Relaxed structures: Cmcm CrB(010) on P63/mmc MoSe2(0001)

8 cells of CrB(010) on 7 of MoSe2(0001), with [001] along [1-100]; the film is strained by −0.3% and −1.1% in the plane and +0.4% along its normal. The learned potential PET-MAD placed the film on the substrate, for up to three pairs of terminations. DFT then relaxed up to 6 Å on each side of the interface, with the rest of the substrate held and the rest of the film rigid, and the same atoms of each slab alone.

The interface (48 B, 48 Cr, 28 Mo and 56 Se atoms), relaxed in r2SCAN+rVV10:
180
Lattice="0 5.733 0 -11.5849 -2.8665 0 0 0 50.4" pbc="T T F"
Se -9.925 -1.911 7.617
Se -11.58 0.955 7.617
Se -8.27 0.955 7.617
Se -4.96 0.955 7.617
Se -1.65 0.955 7.617
Se -6.615 3.822 7.617
Se -3.305 3.822 7.617
Mo -11.582 -0.956 9.272
Mo -8.272 -0.956 9.272
Mo -4.962 -0.956 9.272
Mo -9.927 1.91 9.272
Mo -6.617 1.91 9.272
Mo -3.307 1.91 9.272
Mo -1.652 4.777 9.272
Se -9.928 -1.912 10.92
Se -11.583 0.954 10.92
Se -8.273 0.954 10.92
Se -4.963 0.954 10.92
Se -1.653 0.954 10.92
Se -6.617 3.821 10.92
Se -3.308 3.821 10.92
Se -8.275 -0.956 14.205
Se -4.965 -0.956 14.205
Se -9.93 1.911 14.205
Se -6.62 1.911 14.205
Se -3.31 1.911 14.205
Se 0 1.911 14.205
Se -1.655 4.777 14.205
Mo -9.93 -1.911 15.865
Mo -8.275 0.955 15.865
Mo -4.965 0.956 15.865
Mo -1.655 0.956 15.865
Mo -6.62 3.822 15.865
Mo -3.31 3.822 15.865
Mo 0 3.822 15.865
Se -8.275 -0.956 17.524
Se -4.965 -0.956 17.524
Se -9.93 1.911 17.524
Se -6.62 1.911 17.524
Se -3.31 1.911 17.524
Se 0 1.911 17.524
Se -1.655 4.777 17.524
Se -9.93 -1.911 20.768
Se -8.275 0.955 20.768
Se -4.965 0.956 20.768
Se -1.655 0.956 20.768
Se -6.62 3.822 20.768
Se -3.31 3.822 20.768
Se 0 3.822 20.768
Mo -8.275 -0.956 22.428
Mo -4.965 -0.956 22.428
Mo -9.93 1.911 22.428
Mo -6.62 1.911 22.428
Mo -3.31 1.911 22.428
Mo 0 1.911 22.428
Mo -1.655 4.777 22.428
Se -9.93 -1.911 24.087
Se -8.275 0.955 24.087
Se -4.965 0.956 24.087
Se -1.655 0.956 24.087
Se -6.62 3.822 24.087
Se -3.31 3.822 24.087
Se 0 3.822 24.087
Se -8.296 -0.958 27.259
Se -4.968 -0.964 27.298
Se -9.937 1.902 27.278
Se -6.61 1.922 27.258
Se -0.023 1.945 27.273
Se -3.312 1.958 27.284
Se -1.666 4.773 27.317
Mo -9.964 -1.907 28.908
Mo -8.249 0.953 28.909
Mo -4.957 0.966 28.914
Mo -1.667 0.976 28.922
Mo -6.661 3.822 28.926
Mo -11.572 0.963 28.963
Mo -3.326 3.835 28.987
Se -8.35 -0.938 30.58
Se -5.052 -0.899 30.624
Se -9.85 1.946 30.598
Se -6.582 1.92 30.578
Se -3.312 1.905 30.594
Se -0.029 1.912 30.588
Se -1.635 4.856 30.652
Cr -8.965 -0.923 32.941
Cr -6.064 -0.921 32.934
Cr -9.033 1.946 32.937
Cr -6.123 1.94 32.945
Cr -3.195 4.8 32.913
Cr -0.329 4.806 32.922
Cr -3.208 1.93 32.956
Cr -0.293 1.933 32.953
B -7.543 3.376 33.45
B -10.445 -2.353 33.456
B -10.45 0.503 33.455
B -7.55 0.512 33.45
B -4.649 0.513 33.459
B -1.756 0.512 33.463
B -4.647 3.364 33.458
B -1.756 3.36 33.458
B -10.44 -0.925 34.487
B -7.544 -0.924 34.482
B -4.648 -0.928 34.481
B -10.447 1.94 34.484
B -7.551 1.943 34.482
B -4.654 1.94 34.491
B -1.754 1.939 34.494
B -1.757 4.802 34.477
Cr -8.995 0.511 35.142
Cr -6.1 0.503 35.143
Cr -3.204 0.495 35.142
Cr -0.306 0.497 35.143
Cr -8.996 3.373 35.142
Cr -6.1 3.379 35.144
Cr -3.203 3.379 35.143
Cr -0.306 3.379 35.144
Cr -10.447 -0.927 36.758
Cr -7.55 -0.927 36.756
Cr -4.653 -0.927 36.755
Cr -10.441 1.94 36.756
Cr -7.544 1.94 36.757
Cr -4.649 1.939 36.759
Cr -1.756 1.939 36.759
Cr -1.754 4.806 36.754
B -8.995 0.506 37.388
B -6.099 0.506 37.388
B -3.203 0.506 37.388
B -0.307 0.506 37.388
B -8.995 3.373 37.388
B -6.099 3.373 37.388
B -3.203 3.373 37.388
B -0.307 3.373 37.388
B -8.996 -0.927 38.41
B -6.1 -0.927 38.41
B -8.996 1.94 38.41
B -6.1 1.94 38.41
B -3.203 1.94 38.41
B -0.307 1.94 38.41
B -3.203 4.806 38.41
B -0.307 4.806 38.41
Cr -10.442 -2.359 39.033
Cr -10.442 0.507 39.033
Cr -7.545 0.507 39.033
Cr -4.649 0.507 39.033
Cr -1.753 0.507 39.033
Cr -7.545 3.374 39.033
Cr -4.649 3.374 39.033
Cr -1.753 3.374 39.033
Cr -8.994 -0.927 40.641
Cr -6.098 -0.927 40.641
Cr -8.994 1.94 40.641
Cr -6.098 1.94 40.641
Cr -3.202 1.94 40.641
Cr -0.305 1.94 40.641
Cr -3.202 4.806 40.641
Cr -0.305 4.806 40.641
B -10.444 -2.36 41.291
B -10.444 0.506 41.291
B -7.548 0.506 41.291
B -4.652 0.506 41.291
B -1.755 0.506 41.291
B -7.548 3.373 41.291
B -4.652 3.373 41.291
B -1.755 3.373 41.291
B -10.442 -0.927 42.38
B -7.546 -0.927 42.38
B -4.65 -0.927 42.38
B -10.442 1.94 42.38
B -7.546 1.94 42.38
B -4.65 1.939 42.38
B -1.754 1.94 42.38
B -1.754 4.806 42.38
Cr -8.995 0.507 42.814
Cr -6.099 0.507 42.814
Cr -3.202 0.507 42.814
Cr -0.306 0.507 42.814
Cr -8.995 3.373 42.814
Cr -6.099 3.373 42.814
Cr -3.202 3.373 42.814
Cr -0.306 3.373 42.814

The strained slab of Cmcm CrB(010) alone (48 B and 48 Cr atoms), relaxed in r2SCAN+rVV10:
96
Lattice="0 5.733 0 -11.5849 -2.8665 0 0 0 23.04" pbc="T T F"
Cr -9.001 -0.922 6.607
Cr -6.105 -0.922 6.607
Cr -9.001 1.944 6.607
Cr -6.105 1.944 6.607
Cr -3.209 1.944 6.607
Cr -0.313 1.944 6.607
Cr -3.209 4.811 6.607
Cr -0.313 4.811 6.607
B -10.449 -2.356 7.021
B -10.449 0.511 7.021
B -7.553 0.511 7.021
B -4.657 0.511 7.021
B -1.761 0.511 7.021
B -7.553 3.377 7.021
B -4.657 3.377 7.021
B -1.761 3.377 7.021
B -10.449 -0.922 8.1
B -7.553 -0.922 8.1
B -4.657 -0.922 8.1
B -10.449 1.944 8.1
B -7.553 1.944 8.1
B -4.657 1.944 8.1
B -1.761 1.944 8.1
B -1.761 4.811 8.1
Cr -9.001 0.511 8.771
Cr -6.105 0.511 8.771
Cr -3.209 0.511 8.771
Cr -0.312 0.511 8.771
Cr -9.001 3.378 8.771
Cr -6.105 3.378 8.771
Cr -3.209 3.378 8.771
Cr -0.312 3.378 8.771
Cr -10.449 -0.922 10.378
Cr -7.553 -0.922 10.378
Cr -4.657 -0.922 10.378
Cr -10.449 1.944 10.378
Cr -7.553 1.944 10.378
Cr -4.657 1.944 10.378
Cr -1.76 1.944 10.378
Cr -1.76 4.811 10.378
B -9.001 0.511 11.011
B -6.105 0.511 11.011
B -3.209 0.511 11.011
B -0.312 0.511 11.011
B -9.001 3.377 11.011
B -6.105 3.377 11.011
B -3.209 3.377 11.011
B -0.312 3.377 11.011
B -9.001 -0.922 12.033
B -6.105 -0.922 12.033
B -9.001 1.944 12.033
B -6.105 1.944 12.033
B -3.209 1.944 12.033
B -0.313 1.944 12.033
B -3.209 4.811 12.033
B -0.313 4.811 12.033
Cr -10.447 -2.355 12.656
Cr -10.447 0.512 12.656
Cr -7.551 0.512 12.656
Cr -4.655 0.512 12.656
Cr -1.759 0.512 12.656
Cr -7.551 3.378 12.656
Cr -4.655 3.378 12.656
Cr -1.759 3.378 12.656
Cr -9 -0.922 14.264
Cr -6.104 -0.922 14.264
Cr -9 1.944 14.264
Cr -6.104 1.944 14.264
Cr -3.207 1.944 14.264
Cr -0.311 1.944 14.264
Cr -3.207 4.811 14.264
Cr -0.311 4.811 14.264
B -10.45 -2.356 14.914
B -10.45 0.511 14.914
B -7.553 0.511 14.914
B -4.657 0.511 14.914
B -1.761 0.511 14.914
B -7.553 3.377 14.914
B -4.657 3.377 14.914
B -1.761 3.377 14.914
B -10.448 -0.922 16.003
B -7.552 -0.923 16.003
B -4.656 -0.922 16.003
B -10.448 1.944 16.003
B -7.552 1.944 16.003
B -4.656 1.944 16.003
B -1.759 1.944 16.003
B -1.759 4.811 16.003
Cr -9.001 0.511 16.436
Cr -6.104 0.511 16.436
Cr -3.208 0.511 16.436
Cr -0.312 0.511 16.436
Cr -9.001 3.378 16.436
Cr -6.104 3.378 16.436
Cr -3.208 3.378 16.436
Cr -0.312 3.378 16.436

The interface (48 B, 48 Cr, 28 Mo and 56 Se atoms), relaxed in r2SCAN+rVV10:
180
Lattice="0 5.733 0 -11.5849 -2.8665 0 0 0 50.4" pbc="T T F"
Se -9.925 -1.911 7.418
Se -11.58 0.955 7.418
Se -8.27 0.955 7.418
Se -4.96 0.955 7.418
Se -1.65 0.955 7.418
Se -6.615 3.822 7.418
Se -3.305 3.822 7.418
Mo -11.582 -0.956 9.072
Mo -8.272 -0.956 9.072
Mo -4.962 -0.956 9.072
Mo -9.927 1.91 9.072
Mo -6.617 1.91 9.072
Mo -3.307 1.91 9.072
Mo -1.652 4.777 9.072
Se -9.928 -1.912 10.721
Se -11.583 0.954 10.721
Se -8.273 0.954 10.721
Se -4.963 0.954 10.721
Se -1.653 0.954 10.721
Se -6.617 3.821 10.721
Se -3.308 3.821 10.721
Se -8.275 -0.956 14.006
Se -4.965 -0.956 14.006
Se -9.93 1.911 14.006
Se -6.62 1.911 14.006
Se -3.31 1.911 14.006
Se 0 1.911 14.006
Se -1.655 4.777 14.006
Mo -9.93 -1.911 15.665
Mo -8.275 0.955 15.665
Mo -4.965 0.956 15.665
Mo -1.655 0.956 15.665
Mo -6.62 3.822 15.665
Mo -3.31 3.822 15.665
Mo 0 3.822 15.665
Se -8.275 -0.956 17.325
Se -4.965 -0.956 17.325
Se -9.93 1.911 17.325
Se -6.62 1.911 17.325
Se -3.31 1.911 17.325
Se 0 1.911 17.325
Se -1.655 4.777 17.325
Se -9.93 -1.911 20.569
Se -8.275 0.955 20.569
Se -4.965 0.956 20.569
Se -1.655 0.956 20.569
Se -6.62 3.822 20.569
Se -3.31 3.822 20.569
Se 0 3.822 20.569
Mo -8.275 -0.956 22.228
Mo -4.965 -0.956 22.228
Mo -9.93 1.911 22.228
Mo -6.62 1.911 22.228
Mo -3.31 1.911 22.228
Mo 0 1.911 22.228
Mo -1.655 4.777 22.228
Se -9.93 -1.911 23.887
Se -8.275 0.955 23.887
Se -4.965 0.956 23.887
Se -1.655 0.956 23.887
Se -6.62 3.822 23.887
Se -3.31 3.822 23.887
Se 0 3.822 23.887
Se -11.571 -0.925 27.087
Se -8.276 -0.92 27.091
Se -4.986 -0.943 27.085
Se -9.927 1.914 27.109
Se -6.595 1.915 27.105
Se -3.279 1.921 27.085
Se -1.675 4.782 27.1
Mo -9.924 -1.887 28.737
Mo -4.913 0.959 28.747
Mo -1.624 0.968 28.743
Mo -6.637 3.837 28.745
Mo -3.352 3.826 28.745
Mo -8.249 0.971 28.77
Mo -0.025 3.834 28.763
Se -11.545 -0.942 30.416
Se -8.296 -0.942 30.418
Se -5.04 -0.944 30.413
Se -9.941 1.938 30.384
Se -6.511 1.93 30.409
Se -3.217 1.922 30.412
Se -1.758 4.794 30.409
B -7.011 0.497 32.743
B -4.099 0.501 32.726
B -1.182 0.504 32.747
B -4.1 3.368 32.727
B -1.183 3.364 32.738
B -9.887 -2.368 32.773
B -9.887 0.501 32.754
B -7.013 3.37 32.752
Cr -11.356 -0.934 32.955
Cr -8.43 -0.934 32.954
Cr -5.492 -0.931 32.964
Cr -5.621 1.936 33.031
Cr -2.71 1.935 32.967
Cr -2.572 4.802 33.013
Cr -11.303 1.935 33.145
Cr -8.466 1.935 33.162
Cr -9.889 -2.357 34.83
Cr -9.889 0.483 34.823
Cr -6.995 0.488 34.808
Cr -4.097 0.496 34.789
Cr -1.199 0.504 34.807
Cr -6.995 3.371 34.811
Cr -4.097 3.363 34.789
Cr -1.199 3.355 34.803
B -11.346 -0.936 35.39
B -8.435 -0.936 35.393
B -5.532 -0.936 35.374
B -11.335 1.93 35.4
B -8.444 1.93 35.405
B -5.553 1.931 35.373
B -2.662 1.93 35.371
B -2.64 4.797 35.37
B -11.343 -2.367 36.431
B -11.342 0.494 36.429
B -8.438 0.493 36.432
B -5.541 0.496 36.414
B -2.653 0.497 36.413
B -8.437 3.367 36.434
B -5.54 3.364 36.415
B -2.652 3.363 36.412
Cr -9.891 -0.935 37.065
Cr -6.985 -0.936 37.059
Cr -4.093 -0.936 37.052
Cr -9.89 1.929 37.063
Cr -6.989 1.93 37.058
Cr -4.1 1.93 37.052
Cr -1.209 1.931 37.058
Cr -1.205 4.796 37.056
Cr -11.338 -2.37 38.682
Cr -11.338 0.497 38.682
Cr -8.441 0.497 38.682
Cr -5.545 0.497 38.682
Cr -2.649 0.497 38.682
Cr -8.441 3.363 38.682
Cr -5.545 3.363 38.682
Cr -2.649 3.363 38.682
B -9.89 -0.936 39.3
B -6.994 -0.936 39.3
B -4.097 -0.936 39.3
B -9.89 1.93 39.3
B -6.994 1.93 39.3
B -4.097 1.93 39.3
B -1.201 1.93 39.3
B -1.201 4.797 39.3
B -9.89 -2.37 40.36
B -9.89 0.497 40.36
B -6.994 0.496 40.36
B -4.098 0.497 40.36
B -1.202 0.497 40.36
B -6.994 3.363 40.36
B -4.098 3.363 40.36
B -1.202 3.363 40.36
Cr -11.337 -0.937 40.917
Cr -8.441 -0.937 40.917
Cr -5.545 -0.937 40.917
Cr -11.337 1.93 40.917
Cr -8.441 1.93 40.917
Cr -5.545 1.93 40.917
Cr -2.649 1.93 40.917
Cr -2.649 4.796 40.917
Cr -9.889 -2.368 42.638
Cr -9.889 0.498 42.638
Cr -6.993 0.498 42.638
Cr -4.097 0.498 42.638
Cr -1.2 0.498 42.638
Cr -6.993 3.365 42.638
Cr -4.097 3.365 42.638
Cr -1.2 3.365 42.638
B -11.337 -0.935 43.002
B -8.441 -0.935 43.002
B -5.545 -0.935 43.002
B -11.337 1.931 43.002
B -8.441 1.931 43.002
B -5.545 1.931 43.002
B -2.649 1.931 43.002
B -2.649 4.798 43.002

The strained slab of Cmcm CrB(010) alone (48 B and 48 Cr atoms), relaxed in r2SCAN+rVV10:
96
Lattice="0 5.733 0 -11.5849 -2.8665 0 0 0 24" pbc="T T F"
B -9.888 -2.366 6.806
B -9.888 0.5 6.806
B -6.992 0.5 6.806
B -4.096 0.501 6.806
B -1.2 0.501 6.806
B -6.992 3.367 6.806
B -4.096 3.367 6.806
B -1.2 3.367 6.806
Cr -11.336 -0.933 7.242
Cr -8.44 -0.933 7.242
Cr -5.544 -0.933 7.242
Cr -11.336 1.934 7.242
Cr -8.44 1.934 7.242
Cr -5.544 1.934 7.242
Cr -2.648 1.934 7.242
Cr -2.648 4.8 7.242
Cr -9.888 -2.366 8.923
Cr -9.888 0.5 8.923
Cr -6.992 0.5 8.923
Cr -4.096 0.5 8.923
Cr -1.199 0.5 8.923
Cr -6.992 3.367 8.923
Cr -4.096 3.367 8.923
Cr -1.199 3.367 8.923
B -11.336 -0.933 9.524
B -8.44 -0.933 9.524
B -5.544 -0.933 9.524
B -11.336 1.934 9.524
B -8.44 1.934 9.524
B -5.544 1.934 9.524
B -2.648 1.934 9.524
B -2.648 4.8 9.524
B -11.336 -2.366 10.555
B -11.336 0.5 10.555
B -8.44 0.5 10.555
B -5.544 0.5 10.555
B -2.648 0.5 10.555
B -8.44 3.367 10.555
B -5.544 3.367 10.555
B -2.648 3.367 10.555
Cr -9.888 -0.933 11.182
Cr -6.992 -0.933 11.182
Cr -4.096 -0.933 11.181
Cr -9.888 1.934 11.182
Cr -6.992 1.934 11.182
Cr -4.096 1.934 11.181
Cr -1.199 1.934 11.181
Cr -1.2 4.8 11.181
Cr -11.336 -2.366 12.812
Cr -11.336 0.5 12.812
Cr -8.44 0.5 12.812
Cr -5.544 0.5 12.812
Cr -2.647 0.5 12.812
Cr -8.44 3.367 12.812
Cr -5.544 3.367 12.812
Cr -2.647 3.367 12.812
B -9.888 -0.933 13.43
B -6.992 -0.933 13.43
B -4.096 -0.933 13.43
B -9.888 1.934 13.43
B -6.992 1.934 13.43
B -4.096 1.934 13.43
B -1.2 1.934 13.43
B -1.2 4.8 13.43
B -9.889 -2.367 14.49
B -9.889 0.5 14.49
B -6.992 0.5 14.49
B -4.096 0.5 14.49
B -1.2 0.5 14.49
B -6.992 3.366 14.49
B -4.096 3.366 14.49
B -1.2 3.366 14.49
Cr -11.336 -0.933 15.047
Cr -8.44 -0.933 15.047
Cr -5.543 -0.933 15.047
Cr -11.336 1.933 15.047
Cr -8.44 1.933 15.047
Cr -5.543 1.933 15.047
Cr -2.647 1.933 15.047
Cr -2.647 4.8 15.047
Cr -9.887 -2.365 16.767
Cr -9.887 0.501 16.767
Cr -6.991 0.501 16.767
Cr -4.095 0.501 16.767
Cr -1.199 0.501 16.767
Cr -6.991 3.368 16.767
Cr -4.095 3.368 16.767
Cr -1.199 3.368 16.767
B -11.336 -0.932 17.131
B -8.44 -0.932 17.131
B -5.543 -0.932 17.131
B -11.336 1.935 17.131
B -8.44 1.935 17.131
B -5.543 1.935 17.131
B -2.647 1.935 17.131
B -2.647 4.801 17.131
